Relaxed structures: P3121 IrGe4(10-11) on Fm-3m SrSe(100)

1 cell of IrGe4(10-11) on 3 of SrSe(100), with [1-210] along [001]; the film is strained by +0.7% and −0.8% in the plane and +0.1% along its normal. The learned potential PET-MAD placed the film on the substrate, for up to three pairs of terminations. DFT then relaxed up to 6 Å on each side of the interface, with the rest of the substrate held and the rest of the film rigid, and the same atoms of each slab alone.

The interface (36 Ge, 9 Ir, 18 Se and 18 Sr atoms), relaxed in r2SCAN+rVV10:
81
Lattice="4.4203 4.4203 0 -8.8405 4.4203 0 0 0 44.8" pbc="T T F"
Se 0.001 0.004 7.224
Se -4.42 4.424 7.224
Se 0.001 4.425 7.224
Sr -2.209 2.214 7.306
Sr 2.212 2.214 7.306
Sr -2.209 6.634 7.306
Sr 0.005 0.005 10.343
Sr -4.415 4.425 10.343
Sr 0.005 4.425 10.343
Se -2.21 2.214 10.368
Se 2.211 2.214 10.368
Se -2.21 6.634 10.368
Se 0 0 13.479
Sr -2.21 2.21 13.479
Sr 2.21 2.21 13.479
Se -4.42 4.42 13.479
Se 0 4.42 13.479
Sr -2.21 6.63 13.479
Sr 0 0 16.605
Se -2.21 2.21 16.605
Se 2.21 2.21 16.605
Sr -4.42 4.42 16.605
Sr 0 4.42 16.605
Se -2.21 6.63 16.605
Sr -2.205 2.205 19.676
Se -8.811 4.437 19.747
Se -4.401 4.429 19.74
Se 0.019 4.402 19.727
Sr -6.596 6.641 19.718
Sr -2.184 6.634 19.75
Se -2.156 2.151 22.742
Se -2.128 6.63 22.836
Sr -8.703 4.365 22.906
Sr -4.327 4.444 22.924
Sr -0.003 4.412 22.864
Se -6.558 6.67 22.873
Ge -3.302 2.138 25.272
Ge 2.479 3.15 25.536
Ge -0.482 2.188 25.592
Ge -6.405 5.051 25.794
Ge -3.235 6.487 26.145
Ir -4.175 4.226 26.249
Ir 0.417 4.359 26.271
Ir -4.277 8.733 26.318
Ge -0.835 6.493 27.113
Ge -1.923 3.815 27.218
Ge 2.457 5.398 27.392
Ge -5.08 7.579 28.429
Ge 0.882 3.285 28.498
Ge -5.014 4.953 28.457
Ge -7.544 5.196 28.472
Ge -2.999 6.43 29.597
Ge -1.877 3.283 29.737
Ge -0.288 6.466 29.659
Ge 2.519 5.168 30.069
Ir -4.08 8.561 30.598
Ir -4.012 4.3 30.68
Ir 0.26 4.225 30.753
Ge 1.282 1.974 31.263
Ge -6.261 3.597 31.615
Ge -5.035 6.431 31.635
Ge -1.872 5.318 31.755
Ge -0.595 0.366 32.866
Ge -0.708 3.132 32.9
Ge -3.39 3.268 32.895
Ge 1.316 5.139 32.906
Ge 1.526 1.893 33.996
Ge -6.22 3.221 34.195
Ge -4.653 6.394 34.155
Ge -1.774 5.154 34.773
Ir 0.434 4.012 35.029
Ir -4.073 4.185 35.088
Ir -8.365 4.259 35.055
Ge -3.195 1.918 35.691
Ge -0.679 1.925 35.826
Ge 2.687 3.248 36.064
Ge -6.257 4.957 36.399
Ge -2.934 5.405 37.108
Ge -0.353 4.923 37.461
Ge -4.495 3.392 37.595
Ge -3.824 7.82 37.557

The strained slab of P3121 IrGe4(10-11) alone (36 Ge and 9 Ir atoms), relaxed in r2SCAN+rVV10:
45
Lattice="4.4203 4.4203 0 -8.8405 4.4203 0 0 0 25.6" pbc="T T F"
Ge -3.211 2.147 6.637
Ge -0.438 2.204 6.825
Ge 2.544 3.218 6.979
Ge -6.358 5.03 7.127
Ir -4.138 4.241 7.681
Ir -8.646 4.341 7.745
Ir 0.469 4.358 7.703
Ge -3.209 6.506 7.741
Ge -0.744 6.488 8.481
Ge -1.863 3.774 8.566
Ge -1.889 1.034 8.737
Ge -7.523 5.219 9.841
Ge -5.076 7.591 9.833
Ge 0.929 3.301 9.884
Ge -4.975 4.942 9.852
Ge -2.951 6.451 10.937
Ge -0.237 6.483 11.045
Ge -1.829 3.31 11.094
Ge 2.569 5.206 11.404
Ir -4.024 8.581 11.975
Ir 0.316 4.245 12.13
Ir -3.956 4.319 12.057
Ge 1.338 1.993 12.639
Ge -6.206 3.617 12.992
Ge -4.98 6.451 13.012
Ge -1.817 5.338 13.132
Ge -0.54 0.385 14.243
Ge -0.653 3.151 14.276
Ge -3.334 3.287 14.272
Ge 1.371 5.159 14.283
Ge 1.582 1.913 15.373
Ge -4.598 6.413 15.532
Ge -6.164 3.24 15.572
Ge -1.719 5.174 16.149
Ir 0.489 4.031 16.405
Ir -8.309 4.278 16.432
Ir -4.018 4.204 16.465
Ge -3.139 1.938 17.068
Ge -0.624 1.945 17.202
Ge 2.743 3.268 17.441
Ge -6.202 4.976 17.776
Ge -2.879 5.424 18.485
Ge -0.298 4.943 18.838
Ge -3.769 7.84 18.934
Ge -4.439 3.412 18.971

The interface (36 Ge, 9 Ir, 18 Se and 18 Sr atoms), relaxed in r2SCAN+rVV10:
81
Lattice="4.4203 4.4203 0 -8.8405 4.4203 0 0 0 44.8" pbc="T T F"
Se 0.001 0.004 6.941
Se -4.42 4.424 6.941
Se 0.001 4.425 6.941
Sr -2.209 2.214 7.022
Sr 2.212 2.214 7.022
Sr -2.209 6.634 7.022
Sr 0.005 0.005 10.06
Se -2.21 2.214 10.085
Se 2.211 2.214 10.085
Sr -4.415 4.425 10.06
Sr 0.005 4.425 10.06
Se -2.21 6.634 10.085
Se 0 0 13.196
Sr -2.21 2.21 13.196
Sr 2.21 2.21 13.196
Se -4.42 4.42 13.196
Se 0 4.42 13.196
Sr -2.21 6.63 13.196
Sr 0 0 16.322
Se -2.21 2.21 16.322
Se 2.21 2.21 16.322
Sr -4.42 4.42 16.322
Sr 0 4.42 16.322
Se -2.21 6.63 16.322
Se 0.006 0.005 19.42
Se -4.41 4.422 19.427
Se 0.006 4.425 19.443
Sr -6.622 6.636 19.438
Sr -2.202 2.214 19.468
Sr -2.201 6.634 19.457
Sr -8.806 4.436 22.481
Sr -4.38 4.419 22.506
Sr 0.004 4.444 22.533
Se -6.616 6.635 22.542
Se -2.189 2.21 22.638
Se -2.201 6.641 22.595
Ge 3.326 3.773 25.566
Ge -5.533 4.498 25.553
Ge 0.447 3.43 25.706
Ge -7.898 5.335 26.007
Ge -3.928 6.5 26.734
Ge -1.247 6.582 27.064
Ge -2.524 3.202 27.273
Ge 1.882 5.104 27.435
Ir 4.147 4.229 28.047
Ir -4.611 4.35 28.018
Ir -0.43 4.307 28.039
Ge 0.685 2.097 28.399
Ge -6.885 3.68 28.976
Ge -5.661 6.494 28.955
Ge -2.547 5.406 29.098
Ge -1.346 3.192 30.209
Ge 3.204 4.887 30.233
Ge 0.669 5.188 30.215
Ge -4.113 3.273 30.252
Ge 0.811 2.01 31.357
Ge -5.285 6.477 31.499
Ge -2.463 7.715 31.483
Ge -2.49 5.186 31.848
Ir -0.244 4.151 32.364
Ir 4.244 4.31 32.446
Ir -4.745 4.235 32.519
Ge -3.724 1.986 33.071
Ge -1.186 2.011 33.415
Ge 1.992 3.592 33.413
Ge -6.87 5.31 33.566
Ge -5.752 3.147 34.639
Ge -1.19 4.806 34.611
Ge -3.687 5.176 34.634
Ge -3.952 7.697 34.638
Ge -3.449 1.924 35.722
Ge -0.706 1.975 35.931
Ge 1.994 3.09 35.991
Ir -4.573 4.025 36.673
Ge -6.844 5.027 36.684
Ir -0.126 4.324 36.759
Ir -4.697 8.539 36.785
Ge -3.876 6.317 37.347
Ge -1.299 6.4 37.48
Ge -2.298 3.386 37.629
Ge 2.082 5.06 37.869

The strained slab of P3121 IrGe4(10-11) alone (36 Ge and 9 Ir atoms), relaxed in r2SCAN+rVV10:
45
Lattice="4.4203 4.4203 0 -8.8405 4.4203 0 0 0 25.6" pbc="T T F"
Ge 3.446 3.876 6.613
Ge -5.407 4.433 6.599
Ge 0.508 3.448 6.855
Ge -7.772 5.344 7.131
Ge -3.918 6.5 7.828
Ge -1.224 6.602 8.158
Ge -2.496 3.214 8.392
Ge 1.919 5.13 8.52
Ir 4.176 4.239 9.132
Ir -0.401 4.329 9.149
Ir -4.589 4.369 9.127
Ge 0.731 2.117 9.459
Ge -6.86 3.69 10.075
Ge -5.632 6.51 10.062
Ge -2.521 5.424 10.195
Ge -1.32 3.19 11.303
Ge 3.239 4.896 11.323
Ge 0.701 5.192 11.315
Ge -4.07 3.283 11.353
Ge 0.842 2.015 12.457
Ge -5.253 6.482 12.599
Ge -2.431 7.72 12.583
Ge -2.458 5.191 12.947
Ir -0.213 4.156 13.464
Ir 4.275 4.315 13.546
Ir -4.713 4.24 13.619
Ge -3.693 1.991 14.171
Ge -1.155 2.016 14.515
Ge 2.023 3.597 14.513
Ge -6.838 5.315 14.666
Ge -5.72 3.152 15.739
Ge -1.158 4.811 15.71
Ge -3.655 5.181 15.734
Ge -3.921 7.702 15.738
Ge -3.418 1.929 16.822
Ge -0.674 1.98 17.03
Ge 2.025 3.095 17.091
Ir -4.542 4.03 17.773
Ge -6.813 5.032 17.784
Ir -0.095 4.329 17.859
Ir -4.666 8.543 17.885
Ge -3.845 6.322 18.447
Ge -1.267 6.405 18.58
Ge -2.267 3.391 18.729
Ge 2.113 5.065 18.969
